Relaxed structures from a DFT study of Nb on Ru's site at the basal ⟨a⟩ edge dislocation in Ru (P63/mmc)

They can include metastable forms and reference structures, such as a clean host or a free molecule. Learned potentials proposed many of the starting structures, and made any amorphous part.

The defect in the dipole's cell (NbRu743), relaxed in PBEsol with the first 498 atoms held:
744
Lattice="41.8698 0 0 0.0729 25.5336 2.3305 0 0 9.3219" pbc="T T T"
Ru 9.901 5.577 0.554
Ru 4.471 1.298 0.74
Ru 15.733 1.311 0.733
Ru 7.262 1.406 0.698
Ru 10.095 1.443 0.69
Ru 12.938 1.419 0.696
Ru 4.173 5.471 0.749
Ru 16.022 5.474 0.738
Ru 7.103 5.578 0.681
Ru 13.245 5.621 0.669
Ru 24.102 0.865 0.804
Ru 21.319 1.009 0.784
Ru 1.676 1.15 0.764
Ru 18.534 1.159 0.763
Ru 29.698 4.915 0.788
Ru 26.981 4.971 0.786
Ru 24.264 5.072 0.781
Ru 37.849 5.077 0.781
Ru 21.541 5.201 0.775
Ru 40.57 5.202 0.775
Ru 1.43 5.335 0.768
Ru 18.815 5.339 0.767
Ru 8.628 3.496 1.405
Ru 11.547 3.532 1.365
Ru 0.19 3.17 1.537
Ru 20.036 3.173 1.536
Ru 2.963 3.311 1.514
Ru 17.249 3.324 1.504
Ru 5.788 3.47 1.456
Ru 14.428 3.473 1.461
Ru 31.063 7.032 1.546
Ru 25.691 7.139 1.548
Ru 28.376 7.061 1.546
Ru 33.751 7.065 1.547
Ru 36.436 7.144 1.549
Ru 25.809 11.398 1.529
Ru 23.187 11.537 1.545
Ru 23.345 15.846 1.531
Ru 25.554 2.906 1.566
Ru 22.799 3.031 1.552
Ru 23.013 7.254 1.551
Ru 39.115 7.257 1.551
Ru 20.35 7.39 1.56
Ru 41.782 7.389 1.557
Ru 2.553 7.53 1.575
Ru 17.712 7.539 1.58
Ru 5.15 7.698 1.622
Ru 15.136 7.723 1.636
Ru 20.576 11.691 1.563
Ru 41.578 11.687 1.561
Ru 2.316 11.837 1.58
Ru 17.971 11.848 1.583
Ru 4.92 11.984 1.602
Ru 15.368 11.998 1.605
Ru 7.533 12.089 1.621
Ru 10.146 12.115 1.636
Ru 12.755 12.094 1.623
Ru 20.738 16.004 1.55
Ru 2.19 16.139 1.56
Ru 18.112 16.15 1.561
Ru 4.835 16.262 1.568
Ru 7.493 16.35 1.574
Ru 15.468 16.273 1.569
Ru 10.153 16.38 1.577
Ru 12.812 16.356 1.575
Ru 7.663 7.888 1.708
Ru 12.62 7.874 1.74
Ru 10.159 7.818 1.769
Ru 11.422 5.6 2.842
Ru 8.68 5.588 2.918
Ru 8.665 1.425 3.028
Ru 11.523 1.447 3.008
Ru 14.332 1.374 3.049
Ru 5.598 5.536 3.048
Ru 22.711 0.936 3.125
Ru 19.927 1.083 3.104
Ru 3.072 1.224 3.084
Ru 17.135 1.235 3.081
Ru 5.876 1.366 3.051
Ru 28.34 4.937 3.118
Ru 31.057 4.91 3.119
Ru 25.622 5.018 3.114
Ru 36.492 5.023 3.114
Ru 22.904 5.135 3.109
Ru 39.209 5.138 3.109
Ru 0.062 5.268 3.103
Ru 20.179 5.269 3.102
Ru 2.804 5.402 3.094
Ru 17.424 5.408 3.087
Ru 14.637 5.551 3.055
Ru 28.409 9.181 3.082
Ru 31.069 9.156 3.08
Ru 33.728 9.185 3.083
Ru 25.753 9.265 3.088
Ru 36.386 9.271 3.089
Ru 23.11 9.389 3.096
Ru 39.031 9.393 3.096
Ru 20.483 9.535 3.108
Ru 41.662 9.532 3.106
Ru 2.405 9.682 3.123
Ru 17.877 9.694 3.126
Ru 23.251 13.691 3.074
Ru 20.646 13.848 3.094
Ru 2.259 13.991 3.11
Ru 18.035 14.002 3.112
Ru 4.883 14.128 3.126
Ru 15.413 14.139 3.127
Ru 7.516 14.218 3.138
Ru 12.781 14.225 3.141
Ru 10.149 14.255 3.145
Ru 20.871 18.149 3.099
Ru 18.208 18.285 3.106
Ru 4.784 18.389 3.108
Ru 15.529 18.399 3.109
Ru 7.47 18.469 3.11
Ru 10.157 18.503 3.111
Ru 12.845 18.476 3.11
Ru 21.185 22.365 3.122
Ru 18.419 22.509 3.104
Ru 4.67 22.621 3.091
Ru 15.664 22.633 3.09
Ru 7.418 22.709 3.08
Ru 10.166 22.745 3.076
Ru 12.916 22.717 3.08
Ru 4.992 9.849 3.151
Ru 15.295 9.866 3.158
Ru 7.577 9.971 3.202
Ru 10.145 9.992 3.228
Ru 12.716 9.982 3.209
Ru 10.095 3.496 3.707
Ru 12.965 3.523 3.729
Ru 4.374 3.387 3.818
Ru 15.847 3.402 3.819
Ru 7.219 3.535 3.766
Ru 6.004 24.78 3.836
Ru 14.339 24.794 3.835
Ru 8.776 24.852 3.818
Ru 11.563 24.857 3.816
Ru 26.929 2.857 3.902
Ru 24.178 2.965 3.89
Ru 21.42 3.101 3.875
Ru 40.679 3.101 3.876
Ru 1.574 3.241 3.858
Ru 18.645 3.248 3.851
Ru 29.719 7.038 3.877
Ru 32.407 7.041 3.877
Ru 27.032 7.095 3.877
Ru 35.094 7.098 3.878
Ru 24.351 7.192 3.88
Ru 37.776 7.198 3.88
Ru 21.679 7.32 3.885
Ru 40.451 7.322 3.884
Ru 1.236 7.458 3.894
Ru 19.028 7.463 3.896
Ru 3.858 7.61 3.922
Ru 16.419 7.627 3.931
Ru 27.124 11.348 3.852
Ru 24.496 11.463 3.868
Ru 21.881 11.614 3.884
Ru 1.012 11.762 3.901
Ru 19.273 11.769 3.903
Ru 3.618 11.914 3.922
Ru 16.671 11.926 3.925
Ru 6.225 12.043 3.942
Ru 14.065 12.057 3.946
Ru 22.046 15.927 3.871
Ru 19.427 16.079 3.886
Ru 3.511 16.205 3.895
Ru 16.792 16.215 3.895
Ru 6.163 16.311 3.901
Ru 14.141 16.321 3.902
Ru 8.823 16.374 3.906
Ru 11.482 16.376 3.906
Ru 22.414 20.2 3.89
Ru 19.677 20.339 3.882
Ru 3.369 20.455 3.876
Ru 16.955 20.466 3.876
Ru 6.086 20.557 3.871
Ru 8.803 20.618 3.868
Ru 11.521 20.618 3.868
Ru 14.239 20.567 3.871
Ru 22.684 24.381 3.895
Ru 19.899 24.53 3.872
Ru 3.228 24.663 3.855
Ru 17.116 24.674 3.852
Ru 6.408 7.809 3.983
Ru 13.884 7.835 4.021
Ru 8.841 12.116 3.961
Ru 11.449 12.112 3.962
Ru 8.9 7.882 4.086
Ru 11.399 7.853 4.086
Ru 10.269 5.571 5.209
Ru 13.051 5.58 5.301
Ru 21.319 1.009 5.445
Ru 1.677 1.151 5.426
Ru 18.533 1.158 5.423
Ru 4.471 1.296 5.399
Ru 15.732 1.314 5.398
Ru 7.263 1.408 5.362
Ru 10.099 1.441 5.35
Ru 12.938 1.415 5.354
Ru 29.699 4.918 5.45
Ru 26.981 4.971 5.446
Ru 24.264 5.072 5.442
Ru 37.85 5.078 5.442
Ru 21.542 5.2 5.436
Ru 40.57 5.203 5.437
Ru 1.424 5.335 5.429
Ru 18.805 5.34 5.428
Ru 4.2 5.466 5.408
Ru 16.055 5.485 5.403
Ru 6.974 5.611 5.356
Ru 27.08 9.217 5.416
Ru 29.738 9.161 5.411
Ru 32.398 9.161 5.412
Ru 35.058 9.222 5.416
Ru 24.429 9.324 5.422
Ru 37.711 9.328 5.423
Ru 21.794 9.461 5.431
Ru 40.349 9.462 5.431
Ru 1.101 9.605 5.444
Ru 19.177 9.613 5.447
Ru 24.552 13.614 5.393
Ru 21.949 13.77 5.415
Ru 0.951 13.918 5.433
Ru 19.341 13.926 5.434
Ru 3.57 14.062 5.449
Ru 22.193 18.076 5.422
Ru 19.542 18.219 5.433
Ru 3.444 18.335 5.437
Ru 16.87 18.346 5.438
Ru 6.126 18.435 5.439
Ru 14.188 18.442 5.44
Ru 8.813 18.493 5.441
Ru 11.502 18.498 5.441
Ru 19.799 22.439 5.442
Ru 3.295 22.563 5.428
Ru 17.041 22.574 5.428
Ru 6.044 22.671 5.416
Ru 8.793 22.734 5.408
Ru 11.54 22.739 5.406
Ru 14.29 22.681 5.415
Ru 24.102 0.865 5.465
Ru 3.703 9.761 5.466
Ru 16.585 9.782 5.469
Ru 6.28 9.925 5.505
Ru 14.003 9.938 5.516
Ru 16.725 14.076 5.45
Ru 6.198 14.183 5.463
Ru 8.833 14.246 5.474
Ru 14.098 14.19 5.466
Ru 11.465 14.251 5.474
Ru 22.573 22.291 5.466
Ru 8.864 9.995 5.552
Ru 11.425 9.997 5.553
Ru 8.654 3.524 6.037
Ru 5.778 3.46 6.131
Ru 11.563 3.492 6.06
Ru 14.411 3.491 6.104
Ru 10.173 24.868 6.145
Ru 25.555 2.905 6.227
Ru 22.8 3.03 6.213
Ru 0.189 3.17 6.199
Ru 20.034 3.174 6.195
Ru 2.968 3.313 6.171
Ru 17.253 3.323 6.17
Ru 31.063 7.032 6.207
Ru 25.691 7.139 6.209
Ru 28.375 7.061 6.207
Ru 33.75 7.065 6.208
Ru 36.436 7.144 6.209
Ru 23.013 7.254 6.212
Ru 39.115 7.258 6.212
Ru 20.35 7.39 6.219
Ru 41.782 7.389 6.219
Ru 2.556 7.528 6.234
Ru 17.717 7.541 6.242
Ru 25.809 11.4 6.19
Ru 23.187 11.538 6.206
Ru 20.576 11.691 6.224
Ru 41.578 11.687 6.222
Ru 2.316 11.837 6.241
Ru 17.971 11.849 6.244
Ru 23.345 15.846 6.192
Ru 20.739 16.005 6.21
Ru 2.19 16.139 6.221
Ru 18.112 16.15 6.222
Ru 4.835 16.262 6.229
Ru 7.493 16.349 6.235
Ru 15.468 16.273 6.23
Ru 10.152 16.38 6.238
Ru 12.812 16.356 6.235
Ru 21.04 20.27 6.215
Ru 18.316 20.404 6.209
Ru 4.727 20.509 6.204
Ru 15.597 20.52 6.204
Ru 7.445 20.594 6.2
Ru 10.162 20.626 6.198
Ru 12.879 20.6 6.2
Ru 24.083 24.305 6.236
Ru 21.291 24.456 6.213
Ru 1.84 24.595 6.194
Ru 18.507 24.604 6.193
Ru 4.617 24.726 6.174
Ru 15.727 24.736 6.174
Ru 7.388 24.823 6.159
Ru 12.949 24.831 6.153
Ru 5.148 7.696 6.282
Ru 15.139 7.734 6.302
Ru 4.92 11.984 6.263
Ru 15.369 11.998 6.266
Ru 7.533 12.088 6.28
Ru 10.145 12.115 6.297
Ru 12.755 12.094 6.286
Ru 10.139 7.82 6.431
Ru 7.669 7.877 6.381
Ru 12.633 7.89 6.387
Ru 8.727 5.606 7.514
Ru 11.46 5.591 7.553
Ru 3.073 1.223 7.745
Ru 17.135 1.237 7.741
Ru 5.872 1.363 7.715
Ru 8.673 1.441 7.674
Ru 11.529 1.432 7.689
Ru 14.325 1.382 7.705
Ru 5.578 5.539 7.727
Ru 14.614 5.551 7.693
Ru 28.409 9.181 7.743
Ru 31.068 9.156 7.74
Ru 33.728 9.184 7.744
Ru 25.753 9.266 7.749
Ru 23.251 13.691 7.735
Ru 7.418 22.709 7.742
Ru 10.167 22.744 7.737
Ru 12.915 22.716 7.74
Ru 22.712 0.935 7.785
Ru 19.926 1.083 7.765
Ru 28.34 4.937 7.779
Ru 31.057 4.91 7.78
Ru 25.622 5.018 7.775
Ru 36.492 5.023 7.775
Ru 22.904 5.135 7.77
Ru 39.209 5.138 7.77
Ru 0.06 5.268 7.764
Ru 20.178 5.269 7.763
Ru 2.807 5.401 7.752
Ru 17.427 5.41 7.752
Ru 36.386 9.271 7.75
Ru 23.109 9.389 7.757
Ru 39.031 9.393 7.757
Ru 20.483 9.535 7.768
Ru 41.662 9.532 7.768
Ru 2.405 9.682 7.783
Ru 17.878 9.694 7.788
Ru 4.992 9.846 7.812
Ru 15.296 9.871 7.82
Ru 20.646 13.849 7.755
Ru 2.259 13.991 7.771
Ru 18.035 14.002 7.772
Ru 4.883 14.127 7.786
Ru 15.413 14.14 7.789
Ru 7.516 14.219 7.8
Ru 12.781 14.225 7.801
Ru 10.149 14.255 7.806
Ru 20.871 18.149 7.758
Ru 18.207 18.285 7.767
Ru 4.785 18.389 7.769
Ru 15.53 18.399 7.77
Ru 7.469 18.47 7.771
Ru 10.158 18.503 7.772
Ru 12.845 18.476 7.771
Ru 21.182 22.366 7.782
Ru 18.419 22.508 7.765
Ru 4.671 22.622 7.751
Ru 15.664 22.633 7.752
Ru 7.572 9.978 7.861
Ru 10.147 9.992 7.889
Ru 12.711 9.979 7.872
Ru 7.233 3.523 8.403
Ru 10.09 3.501 8.373
Ru 12.978 3.547 8.415
Ru 21.419 3.101 8.536
Ru 40.678 3.101 8.538
Ru 1.576 3.241 8.517
Ru 18.647 3.249 8.515
Ru 4.365 3.387 8.488
Ru 15.836 3.402 8.469
Ru 29.719 7.039 8.538
Ru 32.407 7.04 8.538
Ru 27.032 7.094 8.539
Ru 35.094 7.1 8.539
Ru 24.351 7.193 8.541
Ru 37.776 7.197 8.541
Ru 21.679 7.32 8.545
Ru 40.451 7.322 8.545
Ru 27.124 11.346 8.514
Ru 24.496 11.464 8.529
Ru 21.881 11.613 8.545
Ru 22.045 15.927 8.533
Ru 19.428 16.078 8.547
Ru 19.678 20.338 8.543
Ru 3.37 20.455 8.537
Ru 16.956 20.466 8.537
Ru 6.086 20.557 8.532
Ru 8.803 20.615 8.529
Ru 11.521 20.622 8.529
Ru 14.238 20.566 8.532
Ru 19.899 24.531 8.533
Ru 3.229 24.663 8.515
Ru 17.116 24.675 8.513
Ru 6.003 24.781 8.498
Ru 8.778 24.85 8.479
Ru 14.338 24.793 8.495
Ru 11.565 24.858 8.479
Ru 26.929 2.857 8.563
Ru 24.178 2.964 8.551
Ru 1.237 7.458 8.554
Ru 19.03 7.463 8.559
Ru 3.858 7.607 8.583
Ru 16.42 7.631 8.595
Ru 1.012 11.762 8.562
Ru 19.273 11.769 8.564
Ru 3.618 11.912 8.583
Ru 16.671 11.928 8.587
Ru 6.224 12.047 8.604
Ru 8.841 12.112 8.62
Ru 11.449 12.118 8.625
Ru 14.064 12.053 8.607
Ru 3.511 16.204 8.556
Ru 16.792 16.216 8.557
Ru 6.163 16.312 8.562
Ru 14.141 16.32 8.564
Ru 8.823 16.373 8.567
Ru 11.483 16.377 8.567
Ru 22.405 20.2 8.551
Ru 22.684 24.38 8.554
Ru 6.411 7.811 8.66
Ru 13.888 7.837 8.66
Ru 8.905 7.877 8.739
Ru 11.405 7.865 8.753
Ru 27.08 9.218 10.076
Ru 29.738 9.159 10.072
Ru 32.398 9.162 10.073
Ru 35.058 9.221 10.077
Ru 24.429 9.323 10.083
Ru 37.71 9.328 10.084
Ru 21.794 9.461 10.093
Ru 40.349 9.461 10.092
Ru 1.102 9.605 10.105
Ru 19.177 9.613 10.107
Ru 3.701 9.763 10.126
Ru 16.581 9.779 10.133
Ru 24.551 13.611 10.053
Ru 21.949 13.771 10.076
Ru 0.951 13.918 10.094
Ru 19.341 13.926 10.095
Ru 3.57 14.063 10.11
Ru 16.725 14.075 10.112
Ru 6.198 14.181 10.124
Ru 8.833 14.248 10.134
Ru 11.465 14.249 10.136
Ru 14.098 14.192 10.126
Ru 22.192 18.076 10.081
Ru 19.542 18.219 10.095
Ru 3.444 18.335 10.098
Ru 16.87 18.346 10.099
Ru 6.126 18.434 10.101
Ru 14.188 18.444 10.101
Ru 8.813 18.495 10.102
Ru 11.502 18.497 10.102
Ru 22.571 22.291 10.124
Ru 19.8 22.439 10.104
Ru 3.295 22.563 10.089
Ru 17.041 22.575 10.089
Ru 6.044 22.671 10.077
Ru 8.793 22.735 10.068
Ru 11.541 22.739 10.069
Ru 14.289 22.68 10.076
Ru 6.283 9.923 10.167
Ru 14.004 9.938 10.177
Ru 8.863 10.001 10.21
Ru 11.424 9.991 10.218
Ru 4.617 24.724 10.837
Ru 15.725 24.739 10.833
Ru 7.392 24.823 10.816
Ru 12.953 24.833 10.817
Ru 10.167 24.869 10.807
Ru 21.041 20.27 10.877
Ru 18.316 20.404 10.87
Ru 4.728 20.509 10.865
Ru 15.597 20.52 10.865
Ru 7.445 20.593 10.861
Ru 10.162 20.626 10.859
Ru 12.88 20.6 10.861
Ru 24.082 24.303 10.898
Ru 21.292 24.456 10.874
Ru 1.84 24.595 10.855
Ru 18.506 24.604 10.854
Ru 29.645 0.688 0.839
Ru 32.436 0.679 0.839
Ru 35.208 0.745 0.821
Ru 26.873 0.752 0.822
Ru 37.988 0.869 0.802
Ru 40.766 1.008 0.784
Ru 32.417 4.917 0.789
Ru 35.132 4.976 0.786
Ru 31.083 15.541 1.427
Ru 33.654 15.544 1.442
Ru 28.441 11.312 1.517
Ru 31.072 11.281 1.511
Ru 33.706 11.313 1.517
Ru 36.339 11.4 1.53
Ru 38.964 11.538 1.545
Ru 28.511 15.552 1.451
Ru 25.93 15.675 1.5
Ru 36.239 15.668 1.501
Ru 38.823 15.844 1.533
Ru 28.301 2.824 1.577
Ru 31.05 2.793 1.581
Ru 33.799 2.817 1.578
Ru 36.546 2.909 1.567
Ru 39.299 3.032 1.553
Ru 41.433 15.998 1.55
Ru 33.576 17.629 2.902
Ru 28.609 17.654 2.923
Ru 31.097 17.718 2.889
Ru 28.467 13.442 3.034
Ru 31.078 13.418 3.02
Ru 33.691 13.443 3.033
Ru 26.095 17.817 3.026
Ru 36.094 17.814 3.029
Ru 25.488 0.805 3.144
Ru 36.598 0.803 3.142
Ru 39.376 0.936 3.125
Ru 0.286 1.078 3.105
Ru 33.774 4.942 3.117
Ru 25.854 13.542 3.052
Ru 36.306 13.541 3.053
Ru 38.91 13.689 3.075
Ru 41.516 13.843 3.094
Ru 23.511 17.999 3.078
Ru 38.675 17.999 3.078
Ru 41.315 18.143 3.099
Ru 2.106 18.274 3.106
Ru 38.249 22.221 3.144
Ru 41.029 22.361 3.121
Ru 1.917 22.499 3.105
Ru 28.26 0.712 3.163
Ru 31.046 0.671 3.174
Ru 33.82 0.704 3.162
Ru 26.778 22.065 3.197
Ru 35.43 22.063 3.199
Ru 23.964 22.215 3.151
Ru 29.633 22.034 3.275
Ru 32.507 22.045 3.261
Ru 29.757 11.287 3.842
Ru 32.389 11.287 3.843
Ru 29.803 15.54 3.762
Ru 32.363 15.533 3.767
Ru 27.222 15.603 3.806
Ru 34.95 15.603 3.804
Ru 24.643 15.762 3.848
Ru 29.677 2.801 3.91
Ru 32.424 2.8 3.911
Ru 35.173 2.86 3.902
Ru 37.922 2.968 3.89
Ru 35.024 11.352 3.852
Ru 37.654 11.465 3.868
Ru 40.272 11.612 3.884
Ru 37.531 15.757 3.85
Ru 40.125 15.923 3.873
Ru 0.875 16.07 3.886
Ru 25.185 20.061 3.916
Ru 37.057 20.054 3.914
Ru 39.793 20.196 3.886
Ru 0.649 20.33 3.882
Ru 25.478 24.231 3.922
Ru 36.744 24.239 3.923
Ru 39.54 24.381 3.894
Ru 0.449 24.524 3.873
Ru 28.019 19.938 3.987
Nb 34.001 19.941 4.042
Ru 28.262 24.131 3.961
Ru 31.095 24.11 3.974
Ru 33.937 24.106 3.963
Ru 31.039 19.971 4.107
Ru 29.845 17.658 5.224
Ru 32.356 17.683 5.226
Ru 27.353 17.713 5.319
Ru 34.847 17.677 5.335
Ru 40.766 1.007 5.445
Ru 32.416 4.921 5.449
Ru 35.133 4.976 5.447
Ru 29.774 13.418 5.355
Ru 32.383 13.422 5.354
Ru 27.158 13.485 5.373
Ru 35 13.481 5.374
Ru 37.609 13.612 5.394
Ru 40.213 13.767 5.415
Ru 24.808 17.912 5.387
Ru 37.374 17.921 5.393
Ru 39.99 18.072 5.425
Ru 0.771 18.21 5.433
Ru 0.539 22.432 5.442
Ru 29.647 0.685 5.5
Ru 32.436 0.683 5.502
Ru 35.21 0.748 5.483
Ru 26.874 0.751 5.483
Ru 37.987 0.866 5.464
Ru 25.369 22.139 5.503
Ru 36.842 22.136 5.492
Ru 39.64 22.289 5.464
Ru 28.218 22.009 5.567
Ru 31.094 22.04 5.613
Ru 33.966 22.014 5.596
Ru 31.082 15.539 6.089
Ru 33.651 15.547 6.113
Ru 28.515 15.557 6.111
Ru 28.301 2.825 6.237
Ru 31.05 2.792 6.241
Ru 33.799 2.824 6.238
Ru 36.546 2.908 6.227
Ru 39.299 3.033 6.214
Ru 28.44 11.314 6.177
Ru 31.073 11.279 6.171
Ru 33.705 11.315 6.178
Ru 36.34 11.4 6.191
Ru 38.965 11.539 6.206
Ru 25.931 15.674 6.161
Ru 36.244 15.66 6.165
Ru 38.825 15.845 6.194
Ru 41.433 15.998 6.21
Ru 23.789 20.128 6.228
Ru 38.411 20.129 6.228
Ru 41.161 20.263 6.216
Ru 2.01 20.394 6.209
Ru 38.14 24.304 6.235
Ru 40.93 24.452 6.214
Ru 26.581 19.991 6.275
Ru 35.674 19.974 6.269
Ru 29.676 24.108 6.294
Ru 32.523 24.099 6.307
Ru 26.877 24.167 6.272
Ru 35.35 24.177 6.264
Ru 29.688 19.945 6.44
Ru 32.372 19.921 6.504
Ru 31.103 17.741 7.526
Ru 28.605 17.644 7.598
Ru 33.566 17.655 7.592
Ru 28.467 13.441 7.695
Ru 31.078 13.419 7.68
Ru 33.69 13.441 7.696
Ru 25.854 13.542 7.713
Ru 36.306 13.539 7.715
Ru 38.91 13.69 7.736
Ru 26.096 17.818 7.684
Ru 36.09 17.814 7.685
Ru 23.508 17.999 7.74
Ru 38.674 17.999 7.742
Ru 28.262 0.713 7.824
Ru 31.041 0.671 7.832
Ru 33.825 0.706 7.822
Ru 25.487 0.805 7.805
Ru 36.597 0.804 7.805
Ru 39.376 0.937 7.784
Ru 0.285 1.078 7.766
Ru 33.775 4.94 7.779
Ru 41.516 13.843 7.755
Ru 41.313 18.142 7.759
Ru 2.108 18.274 7.767
Ru 23.96 22.217 7.809
Ru 38.247 22.216 7.81
Ru 41.028 22.361 7.78
Ru 1.918 22.499 7.766
Ru 29.616 22.047 7.921
Ru 32.538 22.013 7.949
Ru 26.782 22.058 7.865
Ru 35.43 22.062 7.852
Ru 29.801 15.532 8.427
Ru 32.36 15.539 8.419
Ru 29.757 11.285 8.504
Ru 32.388 11.288 8.504
Ru 35.023 11.347 8.514
Ru 37.653 11.466 8.529
Ru 40.272 11.611 8.545
Ru 27.221 15.602 8.467
Ru 34.947 15.596 8.464
Ru 24.641 15.761 8.51
Ru 37.528 15.761 8.51
Ru 40.125 15.924 8.534
Ru 0.875 16.07 8.547
Ru 39.799 20.196 8.55
Ru 0.65 20.33 8.543
Ru 0.449 24.524 8.534
Ru 29.677 2.801 8.571
Ru 32.425 2.799 8.571
Ru 35.172 2.859 8.564
Ru 37.922 2.968 8.551
Ru 34.212 19.921 8.633
Ru 25.163 20.057 8.576
Ru 37.018 20.062 8.577
Ru 28.262 24.132 8.623
Ru 31.1 24.096 8.629
Ru 33.944 24.118 8.622
Ru 25.477 24.23 8.582
Ru 36.74 24.231 8.582
Ru 39.539 24.379 8.554
Ru 28.087 19.955 8.658
Ru 30.871 19.964 8.779
Ru 29.843 17.664 9.894
Ru 32.347 17.655 9.898
Ru 29.774 13.42 10.016
Ru 32.381 13.417 10.013
Ru 27.157 13.482 10.034
Ru 35.001 13.483 10.034
Ru 27.352 17.708 9.969
Ru 34.835 17.703 9.973
Ru 37.609 13.612 10.054
Ru 40.212 13.768 10.076
Ru 24.808 17.915 10.05
Ru 37.377 17.912 10.055
Ru 39.989 18.073 10.084
Ru 0.772 18.21 10.094
Ru 39.639 22.289 10.123
Ru 0.539 22.432 10.103
Ru 28.225 22.019 10.24
Ru 33.973 21.976 10.237
Ru 25.367 22.138 10.161
Ru 36.837 22.146 10.165
Ru 31.085 22.047 10.269
Ru 26.575 19.989 10.927
Ru 35.629 19.973 10.912
Ru 23.789 20.129 10.89
Ru 38.405 20.129 10.884
Ru 41.16 20.264 10.877
Ru 2.01 20.394 10.87
Ru 32.542 24.111 10.947
Ru 26.876 24.17 10.932
Ru 35.325 24.163 10.925
Ru 38.143 24.307 10.896
Ru 40.928 24.452 10.875
Ru 29.674 24.106 10.964
Ru 29.695 19.944 11.111
Ru 32.414 19.933 11.063
